Relaxed structures from a DFT study of B substituting for Si at the coincidence interface of Si-terminated CoSi2(111) with Si-terminated 3C-SiC(111)

They can include metastable forms and reference structures, such as a clean host or a free molecule. Learned potentials proposed many of the starting structures, and made any amorphous part.

A slab (BC52Co36Si123, net moment 12.7 μB), relaxed in r2SCAN with the first 53 atoms held:
212
Lattice="11.2757 0 0 -5.6379 9.765 0 0 0 33.52" pbc="T T F"
Si 0.004 0 13.895
Si 6.061 1.487 14.012
Si 0.769 2.977 14.017
Si 3.901 3.776 14.012
Si 6.963 4.503 14.012
Si -1.332 5.278 14.03
Si 1.738 5.97 14.03
Si -3.438 7.615 14.017
Si -0.395 8.283 14.03
Si 2.681 8.939 14.017
Si 2.999 0.852 14.07
Si 9.044 2.168 14.07
Si 4.882 6.745 14.07
C 9.593 0.386 14.632
C 1.181 1.268 14.632
C -0.994 3.494 14.591
C 2.13 4.197 14.561
C -3.062 5.826 14.561
C 3.115 7.154 14.591
C 6.151 8.112 14.632
C -2.11 8.883 14.591
C 0.944 9.508 14.561
C 4.352 2.074 14.696
C 7.309 2.729 14.696
C 5.264 4.963 14.696
C 0.004 6.51 14.671
Si 5.642 3.255 16.244
Si 0.004 0 16.348
Si -1.45 3.329 16.417
Si 2.08 3.745 16.365
Si -3.429 6.095 16.365
Si 3.485 6.842 16.417
Si -2.024 9.36 16.417
Si 1.361 9.69 16.365
Si 0.004 6.51 16.596
Co 0.56 2.131 16.913
Co 3.724 2.077 16.869
Co 7.621 2.183 16.869
Co 5.58 5.505 16.869
Co -4.067 8.218 16.913
Co 3.518 9.182 16.913
Co -1.726 5.23 17.536
Co 1.977 5.653 17.536
Co -0.24 8.648 17.536
Si 2.005 0.775 17.835
Si 9.608 1.346 17.835
Si 5.312 7.645 17.835
Si 5.624 1.184 17.851
Si 0.259 4.25 17.872
Si 3.857 4.306 17.851
Si 7.444 4.276 17.851
Si -2.081 7.419 17.872
Si 1.834 7.861 17.872
Si 0.004 0 6.501
Si 3.04 0.754 6.501
Si 6.074 1.503 6.509
Si 9.109 2.253 6.501
Si 0.872 3.009 6.5
Si 3.908 3.757 6.509
Si 6.943 4.505 6.509
Si -1.298 5.259 6.496
Si 1.738 6.008 6.496
Si 4.776 6.759 6.501
Si -3.462 7.508 6.5
Si -0.429 8.263 6.496
Si 2.601 9.013 6.5
C 9.542 0.498 7.092
C 1.304 1.256 7.092
C 4.339 2.004 7.105
C 7.377 2.752 7.105
C -0.865 3.507 7.09
C 2.173 4.26 7.101
C 5.21 5.009 7.105
C -3.029 5.756 7.101
C 0.004 6.51 7.09
C 3.039 7.259 7.09
C 6.079 8.011 7.093
C -2.163 8.764 7.09
C 0.868 9.514 7.101
Si 9.54 0.494 8.995
Si 1.302 1.26 8.995
Si 4.335 2.006 9.009
Si 7.377 2.749 9.009
Si -0.866 3.507 8.993
Si 2.172 4.265 9.006
Si 5.213 5.011 9.009
Si -3.025 5.755 9.006
Si 0.004 6.51 8.994
Si 3.039 7.259 8.993
Si 6.083 8.011 8.995
Si -2.162 8.764 8.993
Si 0.864 9.51 9.006
C 4.766 0.251 9.622
C 7.804 0.991 9.616
C -0.442 1.755 9.595
C 2.599 2.515 9.616
C 5.642 3.255 9.615
C 8.681 3.999 9.622
C 0.433 4.761 9.608
C 3.478 5.516 9.622
C 6.522 6.26 9.616
C -1.726 7.013 9.608
C 1.304 7.757 9.608
C 4.344 8.502 9.595
C -3.891 9.273 9.595
Si 4.756 0.255 11.525
Si 7.801 0.972 11.515
Si -0.453 1.754 11.487
Si 2.584 2.526 11.515
Si 5.642 3.255 11.508
Si 8.683 3.988 11.525
Si 0.425 4.761 11.507
Si 3.486 5.522 11.525
Si 6.539 6.268 11.515
Si -1.722 7.02 11.507
Si 1.308 7.75 11.507
Si 4.352 8.493 11.487
Si -3.887 9.284 11.487
C 0.004 0 12.039
C 3.019 0.794 12.145
C 6.059 1.499 12.122
C 9.085 2.214 12.144
C 0.83 3.007 12.112
C 3.912 3.772 12.122
C 6.954 4.494 12.122
C -1.302 5.266 12.13
C 1.734 6.001 12.13
C 4.822 6.758 12.144
C -3.442 7.547 12.112
C -0.421 8.263 12.13
C 2.624 8.976 12.112
Si 0.164 2.128 19.308
Si 3.753 2.131 19.292
Si 7.544 2.172 19.294
Si 5.609 5.438 19.299
Si -3.858 8.549 19.316
Si 3.703 8.821 19.314
Si 1.867 5.347 19.681
Si -1.937 5.439 19.69
Si 0.042 8.68 19.686
Co 1.939 0.956 20.089
Co 5.677 1.114 20.123
Co 9.472 1.195 20.078
Co 3.779 4.272 20.129
Co 1.926 7.564 20.139
Co 5.504 7.597 20.078
Co -0.028 4.267 20.178
Co 7.428 4.326 20.151
Co -1.905 7.642 20.188
Si 7.594 0.046 20.924
Si 1.901 3.147 20.946
Si 7.42 6.523 20.936
Si 5.631 9.754 20.906
Si 3.799 0.028 21.003
Si 5.627 3.233 20.987
Si 9.324 3.271 20.998
Si 3.769 6.446 20.979
Si -0.011 6.487 21.004
Si 1.877 1.035 22.415
Si 5.666 1.08 22.44
Si 9.417 1.091 22.429
Si 3.765 4.319 22.448
Si 5.609 7.59 22.43
Si 0.026 4.293 22.513
Si 7.461 4.307 22.502
Si -1.885 7.635 22.519
Si 1.893 7.58 22.467
Co -0.002 6.494 23.248
Co 3.756 6.478 23.243
Co 7.503 6.509 23.213
Co 1.901 9.756 23.201
Co 5.636 9.751 23.206
Co 3.779 0.139 23.318
B 3.764 2.168 23.339
Co 1.988 3.152 23.277
Co 5.525 3.171 23.323
Co 9.381 3.256 23.253
Si -0.021 2.15 24.011
Si 7.533 2.149 24.026
Si 1.872 5.411 24.027
Si 5.639 5.424 24.025
Si -3.765 8.667 24.009
Si 0.026 8.659 24.024
Si 3.764 8.658 24.024
Si -1.888 5.425 24.053
Co 3.759 2.147 25.315
Si 9.394 3.232 25.549
Si 0.009 6.498 25.541
Si 3.755 6.508 25.537
Si 7.505 6.502 25.53
Si 1.897 9.741 25.516
Si 5.625 9.743 25.516
Si 1.795 3.289 25.553
Si 5.721 3.288 25.58
Si -1.873 9.645 25.57
Co 0.007 2.163 26.309
Co 7.51 2.16 26.324
Co -1.887 5.415 26.343
Co 1.871 5.392 26.329
Co 5.647 5.401 26.324
Co -3.749 8.664 26.308
Co -0.003 8.663 26.326
Co 3.761 8.668 26.323
Si 1.906 1.084 26.741
Si 5.617 1.079 26.76
Si 3.756 4.295 26.761
Si 9.4 1.07 26.983
Si -0.033 4.339 26.991
Si 7.546 4.338 26.992
Si -1.877 7.552 26.995
Si 1.887 7.575 26.997
Si 5.635 7.584 26.983

A slab (BC52Co36Si123, net moment 12.7 μB), relaxed in r2SCAN with the first 53 atoms held:
212
Lattice="11.2757 0 0 -5.6379 9.765 0 0 0 33.52" pbc="T T F"
Si 0.004 0 13.895
Si 6.061 1.487 14.012
Si 0.769 2.977 14.017
Si 3.901 3.776 14.012
Si 6.963 4.503 14.012
Si -1.332 5.278 14.03
Si 1.738 5.97 14.03
Si -3.438 7.615 14.017
Si -0.395 8.283 14.03
Si 2.681 8.939 14.017
Si 2.999 0.852 14.07
Si 9.044 2.168 14.07
Si 4.882 6.745 14.07
C 9.593 0.386 14.632
C 1.181 1.268 14.632
C -0.994 3.494 14.591
C 2.13 4.197 14.561
C -3.062 5.826 14.561
C 3.115 7.154 14.591
C 6.151 8.112 14.632
C -2.11 8.883 14.591
C 0.944 9.508 14.561
C 4.352 2.074 14.696
C 7.309 2.729 14.696
C 5.264 4.963 14.696
C 0.004 6.51 14.671
Si 5.642 3.255 16.244
Si 0.004 0 16.348
Si -1.45 3.329 16.417
Si 2.08 3.745 16.365
Si -3.429 6.095 16.365
Si 3.485 6.842 16.417
Si -2.024 9.36 16.417
Si 1.361 9.69 16.365
Si 0.004 6.51 16.596
Co 0.56 2.131 16.913
Co 3.724 2.077 16.869
Co 7.621 2.183 16.869
Co 5.58 5.505 16.869
Co -4.067 8.218 16.913
Co 3.518 9.182 16.913
Co -1.726 5.23 17.536
Co 1.977 5.653 17.536
Co -0.24 8.648 17.536
Si 2.005 0.775 17.835
Si 9.608 1.346 17.835
Si 5.312 7.645 17.835
Si 5.624 1.184 17.851
Si 0.259 4.25 17.872
Si 3.857 4.306 17.851
Si 7.444 4.276 17.851
Si -2.081 7.419 17.872
Si 1.834 7.861 17.872
Si 0.004 0 6.501
Si 3.04 0.753 6.5
Si 6.074 1.503 6.508
Si 9.109 2.253 6.501
Si 0.873 3.009 6.5
Si 3.908 3.757 6.509
Si 6.944 4.505 6.509
Si -1.298 5.259 6.496
Si 1.739 6.008 6.496
Si 4.776 6.759 6.501
Si -3.462 7.508 6.5
Si -0.428 8.263 6.495
Si 2.601 9.013 6.5
C 9.542 0.498 7.092
C 1.304 1.256 7.092
C 4.339 2.004 7.105
C 7.377 2.752 7.105
C -0.865 3.507 7.09
C 2.173 4.26 7.101
C 5.21 5.009 7.105
C -3.029 5.756 7.101
C 0.004 6.51 7.09
C 3.039 7.259 7.09
C 6.079 8.011 7.092
C -2.162 8.764 7.09
C 0.868 9.514 7.101
Si 9.54 0.494 8.995
Si 1.302 1.259 8.995
Si 4.336 2.006 9.008
Si 7.377 2.749 9.008
Si -0.865 3.507 8.993
Si 2.172 4.265 9.006
Si 5.213 5.011 9.008
Si -3.024 5.755 9.006
Si 0.004 6.51 8.994
Si 3.039 7.259 8.993
Si 6.084 8.011 8.995
Si -2.162 8.764 8.993
Si 0.864 9.51 9.005
C 4.766 0.251 9.621
C 7.804 0.99 9.616
C -0.442 1.755 9.595
C 2.6 2.515 9.616
C 5.642 3.255 9.615
C 8.682 3.999 9.621
C 0.433 4.761 9.608
C 3.478 5.516 9.622
C 6.522 6.26 9.616
C -1.726 7.013 9.608
C 1.304 7.756 9.608
C 4.345 8.502 9.595
C -3.891 9.273 9.595
Si 4.756 0.255 11.525
Si 7.801 0.971 11.515
Si -0.453 1.754 11.487
Si 2.584 2.526 11.515
Si 5.642 3.255 11.508
Si 8.683 3.988 11.525
Si 0.425 4.761 11.507
Si 3.487 5.522 11.525
Si 6.54 6.267 11.515
Si -1.722 7.02 11.507
Si 1.308 7.75 11.507
Si 4.351 8.493 11.487
Si -3.887 9.284 11.487
C 0.004 0 12.04
C 3.019 0.794 12.145
C 6.059 1.499 12.122
C 9.085 2.214 12.144
C 0.83 3.007 12.112
C 3.913 3.772 12.122
C 6.954 4.494 12.122
C -1.302 5.266 12.129
C 1.734 6.001 12.13
C 4.822 6.758 12.145
C -3.442 7.547 12.112
C -0.421 8.263 12.13
C 2.625 8.976 12.112
Si 0.159 2.126 19.296
Si 3.756 2.125 19.293
Si 7.541 2.179 19.293
Si 5.585 5.437 19.3
Si -3.888 8.546 19.303
Si 3.697 8.824 19.311
Si 1.838 5.356 19.675
Si -2.026 5.481 19.679
Si 0.019 8.686 19.688
Co 1.945 0.946 20.092
Co 5.689 1.115 20.133
Co 9.477 1.203 20.08
Co -0.124 4.312 20.092
Co 3.755 4.263 20.13
Co 1.91 7.566 20.141
Co 5.482 7.597 20.081
Co 7.364 4.321 20.191
Co -1.949 7.693 20.229
Si 7.612 0.035 20.922
Si 1.826 3.171 20.864
Si 7.386 6.529 20.95
Si 5.635 9.757 20.905
Si 9.279 3.279 20.992
Si 3.755 6.428 20.981
Si -0.047 6.51 20.989
Si 3.807 0.083 21.07
Si 5.567 3.213 21.052
Si 5.779 1.021 22.418
Si 9.446 1.078 22.43
Si -0.12 4.369 22.433
Si 5.612 7.58 22.435
Si 1.906 1.115 22.451
Si 3.701 4.26 22.475
Si 7.395 4.27 22.533
Si 1.909 7.556 22.472
Si -1.888 7.694 22.551
Co 1.734 3.293 23.089
Co 9.31 3.248 23.25
Co 3.783 6.438 23.238
Co -0.034 6.543 23.238
Co 7.504 6.502 23.234
Co -5.591 9.739 23.2
Co 1.958 9.722 23.208
Co 3.86 0.328 23.42
Co 5.386 3.006 23.435
B 3.37 2.375 23.708
Si -0.049 2.159 23.968
Si 1.844 5.419 23.984
Si 5.637 5.368 24.039
Si 3.816 8.623 24.029
Si -3.72 8.692 24.023
Si 7.53 2.106 24.071
Si -1.876 5.412 24.062
Si 0.064 8.671 24.059
Si 1.937 3.197 25.343
Si -1.816 3.197 25.547
Si 0.064 6.448 25.535
Si 3.829 6.449 25.532
Si -5.568 9.699 25.513
Si 1.982 9.687 25.532
Co 3.914 2.057 25.602
Si -3.704 6.456 25.555
Si -1.766 9.584 25.644
Si 5.827 3.216 25.663
Co 0.112 2.119 26.248
Co 1.957 5.313 26.268
Co 5.72 5.343 26.322
Co -1.81 5.363 26.348
Co -3.667 8.62 26.306
Co 3.847 8.612 26.327
Co 7.625 2.088 26.37
Co 0.11 8.59 26.362
Si 2.021 1.086 26.736
Si 3.805 4.18 26.752
Si 5.726 1.008 26.861
Si 0.077 4.27 26.941
Si 9.53 1.024 26.977
Si 7.624 4.286 27.034
Si -1.797 7.503 27.03
Si 1.983 7.478 26.988
Si 5.717 7.532 26.989

A slab (BC52Co36Si123, net moment 12.7 μB), relaxed in r2SCAN with the first 53 atoms held:
212
Lattice="11.2757 0 0 -5.6379 9.765 0 0 0 33.52" pbc="T T F"
Si 0.004 0 13.895
Si 6.061 1.487 14.012
Si 0.769 2.977 14.017
Si 3.901 3.776 14.012
Si 6.963 4.503 14.012
Si -1.332 5.278 14.03
Si 1.738 5.97 14.03
Si -3.438 7.615 14.017
Si -0.395 8.283 14.03
Si 2.681 8.939 14.017
Si 2.999 0.852 14.07
Si 9.044 2.168 14.07
Si 4.882 6.745 14.07
C 9.593 0.386 14.632
C 1.181 1.268 14.632
C -0.994 3.494 14.591
C 2.13 4.197 14.561
C -3.062 5.826 14.561
C 3.115 7.154 14.591
C 6.151 8.112 14.632
C -2.11 8.883 14.591
C 0.944 9.508 14.561
C 4.352 2.074 14.696
C 7.309 2.729 14.696
C 5.264 4.963 14.696
C 0.004 6.51 14.671
Si 5.642 3.255 16.244
Si 0.004 0 16.348
Si -1.45 3.329 16.417
Si 2.08 3.745 16.365
Si -3.429 6.095 16.365
Si 3.485 6.842 16.417
Si -2.024 9.36 16.417
Si 1.361 9.69 16.365
Si 0.004 6.51 16.596
Co 0.56 2.131 16.913
Co 3.724 2.077 16.869
Co 7.621 2.183 16.869
Co 5.58 5.505 16.869
Co -4.067 8.218 16.913
Co 3.518 9.182 16.913
Co -1.726 5.23 17.536
Co 1.977 5.653 17.536
Co -0.24 8.648 17.536
Si 2.005 0.775 17.835
Si 9.608 1.346 17.835
Si 5.312 7.645 17.835
Si 5.624 1.184 17.851
Si 0.259 4.25 17.872
Si 3.857 4.306 17.851
Si 7.444 4.276 17.851
Si -2.081 7.419 17.872
Si 1.834 7.861 17.872
Si 0.004 0 6.501
Si 3.04 0.754 6.501
Si 6.074 1.503 6.509
Si 9.109 2.253 6.501
Si 0.873 3.01 6.5
Si 3.908 3.757 6.509
Si 6.944 4.505 6.509
Si -1.298 5.259 6.496
Si 1.738 6.008 6.496
Si 4.776 6.759 6.501
Si -3.462 7.508 6.5
Si -0.429 8.263 6.496
Si 2.601 9.013 6.5
C 9.542 0.498 7.093
C 1.304 1.256 7.093
C 4.339 2.004 7.105
C 7.377 2.752 7.105
C -0.865 3.507 7.09
C 2.173 4.26 7.101
C 5.21 5.009 7.105
C -3.029 5.756 7.102
C 0.004 6.51 7.09
C 3.039 7.259 7.09
C 6.079 8.011 7.093
C -2.162 8.764 7.09
C 0.868 9.514 7.102
Si 9.54 0.494 8.996
Si 1.302 1.26 8.995
Si 4.335 2.006 9.009
Si 7.377 2.749 9.009
Si -0.866 3.507 8.993
Si 2.172 4.265 9.006
Si 5.213 5.011 9.009
Si -3.024 5.756 9.006
Si 0.004 6.51 8.994
Si 3.039 7.259 8.993
Si 6.083 8.011 8.995
Si -2.162 8.764 8.994
Si 0.864 9.51 9.006
C 4.766 0.251 9.622
C 7.804 0.991 9.616
C -0.442 1.755 9.595
C 2.599 2.515 9.616
C 5.642 3.255 9.615
C 8.681 3.999 9.622
C 0.433 4.761 9.608
C 3.478 5.516 9.622
C 6.522 6.26 9.616
C -1.726 7.013 9.609
C 1.304 7.757 9.608
C 4.345 8.502 9.595
C -3.891 9.274 9.595
Si 4.756 0.255 11.525
Si 7.802 0.972 11.515
Si -0.453 1.753 11.487
Si 2.584 2.526 11.515
Si 5.642 3.255 11.508
Si 8.683 3.988 11.525
Si 0.425 4.761 11.507
Si 3.487 5.523 11.525
Si 6.54 6.268 11.515
Si -1.722 7.02 11.507
Si 1.308 7.75 11.507
Si 4.352 8.493 11.487
Si -3.887 9.284 11.487
C 0.004 0 12.04
C 3.019 0.794 12.145
C 6.059 1.5 12.122
C 9.085 2.214 12.145
C 0.829 3.007 12.112
C 3.913 3.772 12.122
C 6.954 4.494 12.122
C -1.302 5.266 12.13
C 1.734 6.001 12.13
C 4.822 6.758 12.145
C -3.442 7.547 12.112
C -0.421 8.263 12.13
C 2.625 8.976 12.112
Si 0.17 2.135 19.308
Si 3.745 2.13 19.304
Si 7.565 2.177 19.305
Si 5.614 5.462 19.305
Si -3.869 8.554 19.308
Si 3.709 8.841 19.309
Si 1.866 5.363 19.68
Si -1.926 5.47 19.68
Si 0.062 8.704 19.68
Co 1.924 0.948 20.117
Co 5.684 1.139 20.113
Co 9.499 1.19 20.117
Co -0.045 4.292 20.145
Co 3.783 4.28 20.11
Co 7.454 4.352 20.112
Co 1.944 7.581 20.144
Co 5.503 7.63 20.117
Co -1.895 7.662 20.145
Si 7.592 0.067 20.929
Si 1.902 3.161 20.929
Si 7.428 6.542 20.929
Si 0.004 0.002 21.028
Si 3.817 0.05 20.991
Si 5.64 3.257 20.96
Si 9.33 3.28 20.991
Si 3.773 6.442 20.989
Si 0.002 6.511 20.988
Si 1.891 1.056 22.473
Si 5.656 1.11 22.455
Si 9.423 1.108 22.473
Si -0.006 4.34 22.472
Si 3.776 4.319 22.454
Si 7.495 4.342 22.455
Si -1.872 7.607 22.472
Si 1.889 7.59 22.471
Si 5.613 7.605 22.473
Co 3.805 0.014 23.244
Co 7.524 0.01 23.198
Co 1.89 3.251 23.198
Co 5.643 3.257 23.246
Co 9.37 3.287 23.244
Co 0.004 6.512 23.234
Co 3.752 6.47 23.242
Co 7.514 6.51 23.198
Co 0.004 0.002 23.43
Si -0.006 2.245 23.959
Si 3.769 2.177 24.043
Si 7.516 2.174 24.043
Si -1.874 5.446 24.042
Si 1.867 5.417 24.041
Si 5.643 5.421 24.042
Si 3.706 8.635 23.958
Si -3.685 8.655 23.96
Si 0.022 8.673 24.042
Si 3.763 0 25.535
Si -1.872 3.259 25.535
Si 1.874 3.252 25.516
Si -3.754 6.524 25.516
Si 0.005 6.513 25.519
Si 3.76 6.516 25.533
Si 1.894 9.763 25.516
Si 5.642 3.258 25.557
Co 0.004 2.029 26.209
Co -3.877 8.754 26.21
Co 3.89 8.756 26.207
Co 3.763 2.18 26.345
Co 7.517 2.169 26.344
Co -1.875 5.437 26.332
Co 1.878 5.423 26.332
Co 5.649 5.426 26.343
Co 0.014 8.68 26.333
B 0.006 0.003 26.638
Si 1.904 1.099 26.921
Si 9.382 1.099 26.924
Si 0.002 4.257 26.918
Si -1.945 7.644 26.919
Si 1.963 7.638 26.918
Si 5.644 7.575 26.921
Si 5.641 1.082 26.98
Si 3.761 4.348 26.98
Si 7.53 4.343 26.979

A slab (BC52Co36Si123, net moment 9.7 μB), relaxed in r2SCAN with the first 53 atoms held:
212
Lattice="11.2757 0 0 -5.6379 9.765 0 0 0 33.52" pbc="T T F"
Si 0.004 0 13.895
Si 6.061 1.487 14.012
Si 0.769 2.977 14.017
Si 3.901 3.776 14.012
Si 6.963 4.503 14.012
Si -1.332 5.278 14.03
Si 1.738 5.97 14.03
Si -3.438 7.615 14.017
Si -0.395 8.283 14.03
Si 2.681 8.939 14.017
Si 2.999 0.852 14.07
Si 9.044 2.168 14.07
Si 4.882 6.745 14.07
C 9.593 0.386 14.632
C 1.181 1.268 14.632
C -0.994 3.494 14.591
C 2.13 4.197 14.561
C -3.062 5.826 14.561
C 3.115 7.154 14.591
C 6.151 8.112 14.632
C -2.11 8.883 14.591
C 0.944 9.508 14.561
C 4.352 2.074 14.696
C 7.309 2.729 14.696
C 5.264 4.963 14.696
C 0.004 6.51 14.671
Si 5.642 3.255 16.244
Si 0.004 0 16.348
Si -1.45 3.329 16.417
Si 2.08 3.745 16.365
Si -3.429 6.095 16.365
Si 3.485 6.842 16.417
Si -2.024 9.36 16.417
Si 1.361 9.69 16.365
Si 0.004 6.51 16.596
Co 0.56 2.131 16.913
Co 3.724 2.077 16.869
Co 7.621 2.183 16.869
Co 5.58 5.505 16.869
Co -4.067 8.218 16.913
Co 3.518 9.182 16.913
Co -1.726 5.23 17.536
Co 1.977 5.653 17.536
Co -0.24 8.648 17.536
Si 2.005 0.775 17.835
Si 9.608 1.346 17.835
Si 5.312 7.645 17.835
Si 5.624 1.184 17.851
Si 0.259 4.25 17.872
Si 3.857 4.306 17.851
Si 7.444 4.276 17.851
Si -2.081 7.419 17.872
Si 1.834 7.861 17.872
B 1.306 1.258 5.54
Si 0.053 0.048 6.509
Si 2.975 0.774 6.51
Si 6.064 1.502 6.497
Si 9.103 2.253 6.478
Si 0.887 2.945 6.508
Si 3.909 3.764 6.486
Si 6.943 4.507 6.503
Si -1.292 5.253 6.484
Si 1.734 6.004 6.485
Si 4.779 6.77 6.489
Si -3.458 7.506 6.478
Si -0.432 8.271 6.485
Si 2.608 9.014 6.489
C 9.562 0.503 7.065
C 4.318 2.004 7.077
C 7.37 2.751 7.095
C -0.853 3.491 7.063
C 2.166 4.243 7.073
C 5.21 5.017 7.095
C -3.024 5.754 7.091
C 0.001 6.514 7.08
C 3.038 7.257 7.081
C 6.088 8.032 7.065
C -2.175 8.78 7.064
C 0.871 9.517 7.092
C 1.304 1.257 7.327
Si 9.548 0.499 8.985
Si 4.326 2.007 8.998
Si 7.376 2.749 8.999
Si -0.862 3.5 8.983
Si 2.169 4.257 8.995
Si 5.212 5.013 8.999
Si -3.024 5.756 8.997
Si 0.003 6.511 8.987
Si 3.04 7.259 8.986
Si 6.088 8.021 8.985
Si -2.169 8.772 8.984
Si 0.865 9.512 8.998
Si 1.301 1.261 9.108
C 4.764 0.253 9.612
C 7.807 0.991 9.605
C -0.456 1.76 9.631
C 5.639 3.255 9.603
C 8.683 3.998 9.61
C 0.433 4.759 9.599
C 3.475 5.514 9.611
C 6.522 6.264 9.605
C -1.727 7.017 9.598
C 1.304 7.758 9.602
C 4.346 8.504 9.586
C -3.887 9.261 9.631
C 2.609 2.526 9.652
Si 4.754 0.256 11.52
Si 7.801 0.972 11.51
Si -0.465 1.757 11.505
Si 2.592 2.536 11.533
Si 5.641 3.256 11.501
Si 8.682 3.989 11.519
Si 0.425 4.76 11.502
Si 3.486 5.523 11.519
Si 6.539 6.269 11.509
Si -1.722 7.02 11.502
Si 1.308 7.751 11.503
Si 4.353 8.495 11.482
Si -3.885 9.273 11.505
C 0.002 0 12.044
C 6.058 1.5 12.118
C 0.829 3.009 12.118
C 3.919 3.778 12.129
C 6.953 4.495 12.117
C -1.302 5.266 12.125
C 1.734 6.002 12.127
C 4.821 6.759 12.14
C -3.441 7.54 12.12
C -0.421 8.264 12.127
C 2.625 8.977 12.109
C 3.019 0.794 12.15
C 9.076 2.216 12.152
Si 0.17 2.131 19.308
Si 3.746 2.13 19.304
Si 7.564 2.176 19.305
Si 5.614 5.46 19.305
Si -3.872 8.555 19.308
Si 3.711 8.842 19.31
Si 1.862 5.363 19.68
Si -1.923 5.472 19.68
Si 0.065 8.697 19.68
Co 1.93 0.951 20.113
Co 5.684 1.132 20.114
Co 9.493 1.192 20.114
Co -0.046 4.287 20.144
Co 3.779 4.282 20.113
Co 7.46 4.354 20.114
Co 1.949 7.58 20.143
Co 5.503 7.622 20.113
Co -1.898 7.664 20.144
Si 7.595 0.062 20.936
Si 1.898 3.16 20.936
Si 5.641 3.256 20.932
Si 7.431 6.545 20.936
Si 0.004 0.001 21.02
Si 3.815 0.046 20.999
Si 9.334 3.279 20.999
Si 3.773 6.445 20.997
Si 0.002 6.511 20.982
Si 1.893 1.056 22.469
Si 5.656 1.099 22.454
Si 9.422 1.108 22.469
Si -0.005 4.331 22.476
Si 3.768 4.323 22.453
Si 7.504 4.346 22.453
Si -1.878 7.609 22.476
Si 1.896 7.593 22.476
Si 5.612 7.603 22.469
Co 7.524 0.002 23.215
Co 1.884 3.253 23.214
Co 5.643 3.256 23.212
Co -3.756 6.513 23.214
Co 0.005 6.511 23.216
Co 3.803 0.004 23.259
Co -1.898 3.289 23.261
Co 3.746 6.474 23.258
Co 0.005 0.001 23.384
Si -0.006 2.203 23.993
Si 3.767 2.174 24.023
Si 7.519 2.172 24.025
Si 5.643 5.423 24.024
Si -3.719 8.675 23.992
Si 3.741 8.654 23.992
Si -1.867 5.45 24.052
Si 1.86 5.42 24.051
Si 0.021 8.663 24.053
Si -1.871 3.26 25.55
Si 1.877 3.252 25.53
Si 5.643 3.256 25.502
Si -3.753 6.521 25.53
Si 0.008 6.511 25.457
Si 3.759 6.512 25.548
Si -1.874 9.762 25.548
Si 1.892 9.762 25.532
Co 0.004 1.977 26.233
Co -3.924 8.781 26.233
Co 3.933 8.778 26.232
Co 3.796 2.194 26.308
Co 7.488 2.187 26.31
Co 5.648 5.388 26.309
Co -1.82 5.468 26.365
Co 1.825 5.453 26.363
Co 0.011 8.614 26.365
Si 1.972 1.138 26.93
Si 9.314 1.136 26.933
Si 5.643 7.495 26.932
Si 5.643 1.057 26.973
Si 0.003 4.13 26.961
Si 3.739 4.356 26.972
Si 7.549 4.357 26.974
Si -2.061 7.705 26.961
Si 2.068 7.702 26.96
